Relaxed surfaces of LaHgPt4 (F-43m)

Miller indices refer to the conventional cell with roughly a = 7.7 Å. A slab's termination, or an adsorbate's site, needn't be the most stable one. Unless it was free, the lattice is the bulk crystal's, which may come from another functional.

A (110) slab (4 Hg, 4 La and 16 Pt atoms), relaxed in RPBE:
24
Lattice="5.5099 0 0 0 7.7922 0 0 0 26.6457" pbc="T T F"
Hg 2.755 2.541 7.859
Pt 0 2.775 8.02
La 0 0.035 9.337
Pt 1.394 4.845 9.297
Pt 4.116 4.845 9.297
Pt 2.755 6.787 10.548
Pt 0 2.891 10.655
La 2.755 3.779 11.887
Pt 1.382 0.905 11.953
Pt 4.128 0.905 11.953
Hg 0 5.788 11.98
Pt 2.755 6.774 13.294
Pt 0 2.878 13.352
Hg 2.755 1.892 14.666
Pt 1.373 4.801 14.693
Pt 4.137 4.801 14.693
La 0 7.675 14.759
Pt 2.755 6.787 15.991
Pt 0 2.891 16.098
Pt 1.361 0.949 17.348
Pt 4.149 0.949 17.348
La 2.755 3.931 17.309
Pt 2.755 6.671 18.626
Hg 0 6.437 18.787

A (110) slab with O added as an adsorbate (8 Hg, 8 La, 1 O and 32 Pt atoms), relaxed in RPBE with the first 26 atoms held:
49
Lattice="5.5099 7.7922 0 -5.5099 7.7922 0 0 0 26.6457" pbc="T T F"
Hg -2.755 10.333 6.609
Hg 2.755 10.333 6.609
Pt 0 2.775 6.77
Pt 0 10.567 6.77
Pt -1.394 4.845 8.047
Pt 1.394 4.845 8.047
Pt -1.394 12.637 8.047
Pt 1.394 12.637 8.047
La 0 0.035 8.087
La 0 7.827 8.087
Pt -2.755 6.787 9.298
Pt 2.755 6.787 9.298
Pt 0 2.891 9.405
Pt 0 10.683 9.405
La -2.755 11.572 10.637
La 2.755 11.572 10.637
Hg 0 5.788 10.73
Pt -4.128 8.698 10.703
Pt -1.382 8.698 10.703
Pt 1.382 8.698 10.703
Pt 4.128 8.698 10.703
Hg 0 13.58 10.73
Pt -2.755 6.774 12.044
Pt 2.755 6.774 12.044
Pt 0 2.878 12.102
Pt 0 10.67 12.102
Pt -1.372 4.825 13.407
Pt 1.372 4.825 13.407
La 0 7.707 13.511
Hg -2.736 9.784 13.535
Hg 2.736 9.784 13.535
Pt -1.383 12.596 13.456
Pt 1.383 12.596 13.456
La 0 15.461 13.464
Pt 0 2.867 14.729
Pt -2.729 6.763 14.763
Pt 2.729 6.763 14.763
Pt 0 10.661 14.785
Pt -4.161 8.681 16.042
Pt 4.161 8.681 16.042
Pt -1.373 8.8 16.085
Pt 1.373 8.8 16.085
La -2.213 4.098 16.361
La 2.213 4.098 16.361
O 0 3.978 16.771
Pt -2.744 6.834 17.461
Pt 2.744 6.834 17.461
Hg 0 14.225 17.629
Hg 0 6.872 17.899

A (110) slab with O added as an adsorbate (8 Hg, 8 La, 1 O and 32 Pt atoms), relaxed in RPBE with the first 26 atoms held:
49
Lattice="5.5099 7.7922 0 -5.5099 7.7922 0 0 0 26.6457" pbc="T T F"
Hg -2.755 10.333 6.609
Hg 2.755 10.333 6.609
Pt 0 2.775 6.77
Pt 0 10.567 6.77
Pt -1.394 4.845 8.047
Pt 1.394 4.845 8.047
Pt -1.394 12.637 8.047
Pt 1.394 12.637 8.047
La 0 0.035 8.087
La 0 7.827 8.087
Pt -2.755 6.787 9.298
Pt 2.755 6.787 9.298
Pt 0 2.891 9.405
Pt 0 10.683 9.405
La -2.755 11.572 10.637
La 2.755 11.572 10.637
Hg 0 5.788 10.73
Pt -4.128 8.698 10.703
Pt -1.382 8.698 10.703
Pt 1.382 8.698 10.703
Pt 4.128 8.698 10.703
Hg 0 13.58 10.73
Pt -2.755 6.774 12.044
Pt 2.755 6.774 12.044
Pt 0 2.878 12.102
Pt 0 10.67 12.102
Pt -1.37 4.804 13.433
Pt 1.382 4.812 13.444
Hg -2.755 9.712 13.432
Hg 2.755 9.692 13.4
Pt -1.382 12.604 13.444
Pt 1.37 12.597 13.433
La 0.004 7.676 13.51
La -0.004 15.469 13.51
Pt -2.755 6.771 14.737
Pt 2.755 6.798 14.739
Pt -0.014 2.887 14.826
Pt 0.014 10.679 14.826
La -2.755 3.918 16.062
Pt -4.179 8.721 16.058
Pt -1.331 8.721 16.058
Pt 1.392 8.76 16.119
Pt 4.118 8.76 16.119
La -2.755 11.579 16.305
Pt -2.755 6.696 17.386
Pt 2.755 6.726 17.366
Hg -0.042 6.569 17.633
Hg 0.042 14.361 17.633
O 2.755 4.86 18.153

A (110) slab (8 Hg, 8 La and 32 Pt atoms), relaxed in RPBE with the first 26 atoms held:
48
Lattice="5.5099 7.7922 0 -5.5099 7.7922 0 0 0 26.6457" pbc="T T F"
Hg -2.755 10.333 6.609
Hg 2.755 10.333 6.609
Pt 0 2.775 6.77
Pt 0 10.567 6.77
Pt -1.394 4.845 8.047
Pt 1.394 4.845 8.047
Pt -1.394 12.637 8.047
Pt 1.394 12.637 8.047
La 0 0.035 8.087
La 0 7.827 8.087
Pt -2.755 6.787 9.298
Pt 2.755 6.787 9.298
Pt 0 2.891 9.405
Pt 0 10.683 9.405
La -2.755 11.572 10.637
La 2.755 11.572 10.637
Hg 0 5.788 10.73
Pt -4.128 8.698 10.703
Pt -1.382 8.698 10.703
Pt 1.382 8.698 10.703
Pt 4.128 8.698 10.703
Hg 0 13.58 10.73
Pt -2.755 6.774 12.044
Pt 2.755 6.774 12.044
Pt 0 2.878 12.102
Pt 0 10.67 12.102
Pt -1.374 4.797 13.444
Pt 1.374 4.797 13.444
Hg -2.753 9.679 13.412
Hg 2.753 9.679 13.412
Pt -1.372 12.591 13.439
Pt 1.372 12.591 13.439
La 0 7.673 13.51
La 0 15.468 13.509
Pt -2.756 6.781 14.739
Pt 2.756 6.781 14.739
Pt 0 10.675 14.847
Pt 0 2.888 14.852
La -2.756 3.919 16.057
La 2.756 3.919 16.057
Pt -4.148 8.734 16.099
Pt -1.361 8.73 16.097
Pt 1.361 8.73 16.097
Pt 4.148 8.734 16.099
Pt -2.756 6.655 17.374
Pt 2.756 6.655 17.374
Hg 0 6.396 17.521
Hg 0 14.224 17.56

A (100) slab (6 Hg, 6 La and 24 Pt atoms), relaxed in RPBE:
36
Lattice="7.7922 0 0 0 7.7922 0 0 0 27.3283" pbc="T T F"
La 0 0 8.229
Pt 4.956 0.798 8.928
Pt 7.002 2.834 8.897
Pt 0.79 4.958 8.897
Pt 2.836 6.995 8.928
Hg 2.34 2.335 8.959
Hg 5.452 5.457 8.959
Pt 4.873 2.95 10.662
Pt 2.919 4.843 10.662
Pt 6.835 0.986 10.899
Pt 0.957 6.806 10.899
La 3.896 0 11.676
La 0 3.896 11.662
Pt 2.957 2.911 12.637
Pt 4.835 4.881 12.637
Pt 0.997 0.946 12.763
Pt 6.795 6.846 12.763
Hg 5.81 1.948 13.664
Hg 1.982 5.844 13.664
Pt 0.997 2.95 14.566
Pt 6.795 4.842 14.566
Pt 2.957 0.985 14.692
Pt 4.835 6.807 14.692
La 0 0 15.666
La 3.896 3.896 15.653
Pt 6.835 2.91 16.43
Pt 0.957 4.882 16.43
Pt 4.873 0.946 16.666
Pt 2.919 6.846 16.666
Pt 7.002 1.062 18.431
Hg 2.34 1.561 18.369
Pt 4.956 3.099 18.4
Pt 2.836 4.694 18.4
Hg 5.452 6.231 18.369
Pt 0.79 6.73 18.431
La 0 3.896 19.1

A (100) slab with O added as an adsorbate (6 Hg, 6 La, 1 O and 24 Pt atoms), relaxed in RPBE with the first 19 atoms held:
37
Lattice="7.7922 0 0 0 7.7922 0 0 0 27.3283" pbc="T T F"
La 0 0 6.979
Pt 7.002 2.834 7.647
Pt 0.79 4.958 7.647
Pt 4.956 0.798 7.678
Hg 2.34 2.335 7.709
Hg 5.452 5.457 7.709
Pt 2.836 6.995 7.678
Pt 4.873 2.95 9.412
Pt 2.919 4.843 9.412
Pt 6.835 0.986 9.649
Pt 0.957 6.806 9.649
La 3.896 0 10.426
La 0 3.896 10.412
Pt 2.957 2.911 11.387
Pt 4.835 4.881 11.387
Pt 0.997 0.946 11.513
Pt 6.795 6.846 11.513
Hg 5.81 1.948 12.414
Hg 1.982 5.844 12.414
Pt 0.985 2.962 13.343
Pt 2.943 1.012 13.408
Pt 6.79 4.86 13.36
Pt 4.83 6.827 13.396
La 3.926 3.906 14.45
La 7.777 7.784 14.416
Pt 0.971 4.88 15.235
Pt 4.834 1.023 15.331
Pt 6.846 2.938 15.255
Pt 2.93 6.873 15.346
Pt 7.022 0.989 17.124
Hg 2.276 1.651 17.064
Pt 2.946 4.765 17.117
Pt 0.927 6.779 17.171
Pt 4.897 2.848 17.261
Hg 5.315 6.51 17.269
La 7.695 3.982 18.146
O 5.731 3.968 18.809

A (100) slab with O added as an adsorbate (6 Hg, 6 La, 1 O and 24 Pt atoms), relaxed in RPBE with the first 19 atoms held:
37
Lattice="7.7922 0 0 0 7.7922 0 0 0 27.3283" pbc="T T F"
La 0 0 6.979
Pt 7.002 2.834 7.647
Pt 0.79 4.958 7.647
Pt 4.956 0.798 7.678
Hg 2.34 2.335 7.709
Hg 5.452 5.457 7.709
Pt 2.836 6.995 7.678
Pt 4.873 2.95 9.412
Pt 2.919 4.843 9.412
Pt 6.835 0.986 9.649
Pt 0.957 6.806 9.649
La 3.896 0 10.426
La 0 3.896 10.412
Pt 2.957 2.911 11.387
Pt 4.835 4.881 11.387
Pt 0.997 0.946 11.513
Pt 6.795 6.846 11.513
Hg 5.81 1.948 12.414
Hg 1.982 5.844 12.414
Pt 1.013 2.943 13.345
Pt 2.953 1.005 13.362
Pt 6.817 4.833 13.373
Pt 4.835 6.815 13.405
La 3.919 3.908 14.424
La 7.787 7.775 14.436
Pt 4.848 1.039 15.273
Pt 6.904 2.864 15.259
Pt 1.02 4.83 15.257
Pt 2.844 6.885 15.273
Pt 3.085 4.987 17.137
Pt 6.721 0.823 17.166
Pt 5.016 3.129 17.164
Pt 0.78 6.69 17.194
Hg 2.948 0.977 17.322
Hg 5.786 5.911 17.547
La 0.474 3.443 18.077
O 1.833 2.092 18.799

A (100) slab with O added as an adsorbate (6 Hg, 6 La, 1 O and 24 Pt atoms), relaxed in RPBE with the first 19 atoms held:
37
Lattice="7.7922 0 0 0 7.7922 0 0 0 27.3283" pbc="T T F"
La 0 0 6.979
Pt 7.002 2.834 7.647
Pt 0.79 4.958 7.647
Pt 4.956 0.798 7.678
Hg 2.34 2.335 7.709
Hg 5.452 5.457 7.709
Pt 2.836 6.995 7.678
Pt 4.873 2.95 9.412
Pt 2.919 4.843 9.412
Pt 6.835 0.986 9.649
Pt 0.957 6.806 9.649
La 3.896 0 10.426
La 0 3.896 10.412
Pt 2.957 2.911 11.387
Pt 4.835 4.881 11.387
Pt 0.997 0.946 11.513
Pt 6.795 6.846 11.513
Hg 5.81 1.948 12.414
Hg 1.982 5.844 12.414
Pt 0.986 2.945 13.344
Pt 6.792 4.834 13.348
Pt 2.983 1.018 13.394
Pt 4.841 6.803 13.405
La 0 0.046 14.421
La 3.897 3.867 14.41
Pt 0.963 4.89 15.201
Pt 4.904 0.946 15.344
Pt 6.849 2.912 15.288
Pt 2.892 6.884 15.291
Hg 5.604 6.073 17.022
Pt 2.968 4.864 17.052
Pt 0.812 6.816 17.116
Hg 2.633 1.397 17.245
Pt 4.936 3.209 17.342
Pt 6.699 0.811 17.408
La 0.239 3.844 17.97
O 6.536 2.389 18.659

A (100) slab with O added as an adsorbate (6 Hg, 6 La, 1 O and 24 Pt atoms), relaxed in RPBE with the first 19 atoms held:
37
Lattice="7.7922 0 0 0 7.7922 0 0 0 27.3283" pbc="T T F"
La 0 0 6.979
Pt 7.002 2.834 7.647
Pt 0.79 4.958 7.647
Pt 4.956 0.798 7.678
Hg 2.34 2.335 7.709
Hg 5.452 5.457 7.709
Pt 2.836 6.995 7.678
Pt 4.873 2.95 9.412
Pt 2.919 4.843 9.412
Pt 6.835 0.986 9.649
Pt 0.957 6.806 9.649
La 3.896 0 10.426
La 0 3.896 10.412
Pt 2.957 2.911 11.387
Pt 4.835 4.881 11.387
Pt 0.997 0.946 11.513
Pt 6.795 6.846 11.513
Hg 5.81 1.948 12.414
Hg 1.982 5.844 12.414
Pt 2.953 0.993 13.38
Pt 0.983 2.955 13.386
Pt 6.8 4.836 13.365
Pt 4.846 6.784 13.359
La 3.891 3.897 14.449
La 7.789 7.791 14.461
Pt 4.902 0.925 15.228
Pt 2.932 6.814 15.227
Pt 6.82 2.94 15.324
Pt 0.92 4.886 15.323
Pt 4.649 2.801 17.101
Pt 1.089 7.038 17.135
Pt 6.83 0.968 17.18
Pt 2.912 4.854 17.155
Hg 1.924 1.983 17.579
Hg 4.809 6.864 17.613
La 7.274 4.395 18.24
O 0.561 3.258 19.364

A (111) slab (2 Hg, 2 La and 8 Pt atoms), relaxed in RPBE with the first 6 atoms held:
12
Lattice="5.5099 0 0 -2.755 4.7717 0 0 0 22.9535" pbc="T T F"
Pt 2.755 0.008 10.635
Pt 1.385 2.382 10.635
Pt 4.125 2.382 10.635
Hg 0 0 12.319
Pt 2.755 1.591 12.873
La 0 3.181 13.444
Hg 2.755 1.591 7.641
Pt 0 3.181 8.39
La 0 0 9.077
Pt 1.359 0.784 15.022
Pt 4.151 0.784 15.022
Pt 2.755 3.203 15.022

A (111) slab (2 Hg, 2 La and 8 Pt atoms), relaxed in RPBE with the first 6 atoms held:
12
Lattice="5.5099 0 0 -2.755 4.7717 0 0 0 22.9535" pbc="T T F"
Hg 2.755 1.591 6.391
Pt 0 3.181 7.14
La 0 0 7.827
Pt 2.755 0.008 9.385
Pt 1.385 2.382 9.385
Pt 4.125 2.382 9.385
Hg 0 0 11.062
Pt 2.755 1.591 11.564
La 0 3.181 12.314
Pt 1.363 0.787 13.756
Pt 4.147 0.787 13.756
Pt 2.755 3.198 13.756

A (111) slab with O added as an adsorbate (6 Hg, 6 La, 1 O and 24 Pt atoms), relaxed in RPBE with the first 18 atoms held:
37
Lattice="0 9.5435 0 -8.2649 4.7717 0 0 0 22.9535" pbc="T T F"
Pt -1.359 0.784 6.681
Pt -2.755 3.203 6.681
Pt -6.906 5.556 6.681
Pt -4.114 5.556 6.681
Pt -1.396 5.556 6.681
Pt -5.51 7.975 6.681
Pt 0 7.975 6.681
Pt -6.868 10.328 6.681
Pt -4.151 10.328 6.681
La -5.51 3.181 8.26
La 0 3.181 8.26
La -2.755 7.953 8.26
Pt -2.755 1.591 8.831
Pt -5.51 6.362 8.831
Pt 0 6.362 8.831
Hg 0 0 9.385
Hg -2.755 4.772 9.385
Hg -5.51 9.543 9.385
Pt -4.125 2.389 11
Pt -1.382 2.409 11.047
Pt -5.502 4.775 11
Pt -6.855 7.169 11.023
Pt -2.729 9.565 11.019
Pt -4.112 7.141 11.051
Pt -1.356 7.162 11.076
Pt -8.247 9.557 11.074
Pt -6.899 11.92 11.052
La -8.18 4.774 12.591
La -5.462 9.608 12.594
La -2.811 4.737 12.886
Pt -5.521 12.719 13.23
Pt -8.199 7.852 13.293
Pt -2.797 8.083 13.294
Hg -8.19 11.171 14.011
Hg -2.243 1.316 14.499
O -4.14 3.976 14.454
Hg -5.505 6.926 14.502

A (111) slab with O added as an adsorbate (6 Hg, 6 La, 1 O and 24 Pt atoms), relaxed in RPBE with the first 18 atoms held:
37
Lattice="0 9.5435 0 -8.2649 4.7717 0 0 0 22.9535" pbc="T T F"
Hg -2.755 1.591 6.391
Hg -5.51 6.362 6.391
Hg 0 6.362 6.391
Pt -5.51 3.181 7.14
Pt 0 3.181 7.14
Pt -2.755 7.953 7.14
La 0 0 7.827
La -2.755 4.772 7.827
La -5.51 9.543 7.827
Pt -4.125 2.382 9.385
Pt -1.385 2.382 9.385
Pt -5.51 4.78 9.385
Pt 0 4.78 9.385
Pt -6.88 7.154 9.385
Pt -4.14 7.154 9.385
Pt -1.37 7.154 9.385
Pt -2.755 9.552 9.385
Pt -6.894 11.925 9.385
Hg -0.001 0 11.042
Hg -5.511 9.544 11.042
Hg -2.756 4.772 11.073
Pt -2.755 1.651 11.589
Pt -5.458 6.333 11.588
Pt -0.052 6.333 11.589
La -8.248 7.943 12.286
La -2.755 7.974 12.287
La -5.528 12.715 12.287
Pt -1.344 0.796 13.739
Pt -6.905 5.538 13.738
Pt -5.493 7.982 13.738
Pt -0.019 7.983 13.738
Pt -6.872 10.309 13.739
Pt -4.168 10.34 13.738
Pt -2.756 3.142 13.858
Pt -4.168 5.588 13.859
Pt -1.344 5.588 13.858
O -2.756 4.772 15.146

A (111) slab (6 Hg, 6 La and 24 Pt atoms), relaxed in RPBE with the first 18 atoms held:
36
Lattice="0 9.5435 0 -8.2649 4.7717 0 0 0 22.9535" pbc="T T F"
Pt -1.359 0.784 6.681
Pt -2.755 3.203 6.681
Pt -6.906 5.556 6.681
Pt -4.114 5.556 6.681
Pt -1.396 5.556 6.681
Pt -5.51 7.975 6.681
Pt 0 7.975 6.681
Pt -6.868 10.328 6.681
Pt -4.151 10.328 6.681
La -5.51 3.181 8.26
La 0 3.181 8.26
La -2.755 7.953 8.26
Pt -2.755 1.591 8.831
Pt -5.51 6.362 8.831
Pt 0 6.362 8.831
Hg 0 0 9.385
Hg -2.755 4.772 9.385
Hg -5.51 9.543 9.385
Pt -4.123 2.381 11.049
Pt -1.388 2.381 11.049
Pt -5.51 4.782 11.048
Pt -0.001 4.782 11.048
Pt -6.879 7.151 11.047
Pt -4.142 7.152 11.049
Pt -1.369 7.152 11.048
Pt -2.756 9.554 11.047
Pt -6.898 11.923 11.046
La -0.001 0 12.621
La -2.756 4.771 12.622
La -5.51 9.543 12.621
Pt -8.263 7.952 13.295
Pt -2.755 7.955 13.294
Pt -5.518 12.721 13.294
Hg -5.514 6.365 14.053
Hg -8.261 11.136 14.051
Hg -2.755 11.129 14.053
